Relaxed surfaces of GeO2 (P42/mnm)

Miller indices refer to the conventional cell with roughly a = 4.4 Å, c = 2.9 Å. A slab's termination, or an adsorbate's site, needn't be the most stable one. Unless it was free, the lattice is the bulk crystal's, which may come from another functional.

A (110) slab (14 Ge and 28 O atoms), relaxed in r2SCAN with the first 8 atoms held:
42
Lattice="2.87 0 0 0 6.2377 0 0 0 35.0332" pbc="T T F"
O 0 0 15.608
O 0 3.119 16.307
Ge 0 0 17.517
O 1.435 1.21 17.517
Ge 1.435 3.119 17.517
O 1.435 5.028 17.517
O 0 3.119 18.727
O 0 0 19.425
O 0 0 6.894
Ge 1.435 0 7.962
O 1.435 1.963 8.021
O 1.435 4.275 8.021
Ge 0 3.119 8.304
O 0 0 9.337
O 0 3.119 10.104
Ge 0 0 11.2
O 1.435 1.226 11.276
Ge 1.435 3.119 11.347
O 1.435 5.012 11.276
O 0 3.119 12.514
O 0 0 13.168
Ge 1.435 0 14.378
O 1.435 1.912 14.401
Ge 0 3.119 14.424
O 1.435 4.326 14.401
O 1.435 1.912 20.632
Ge 0 3.119 20.61
O 1.435 4.326 20.632
Ge 1.435 0 20.655
O 0 0 21.865
O 0 3.119 22.519
Ge 1.435 3.119 23.686
Ge 0 0 23.834
O 1.435 1.226 23.757
O 1.435 5.012 23.757
O 0 3.119 24.929
O 0 0 25.696
Ge 0 3.119 26.729
O 1.435 1.963 27.013
O 1.435 4.275 27.013
Ge 1.435 0 27.071
O 0 0 28.14
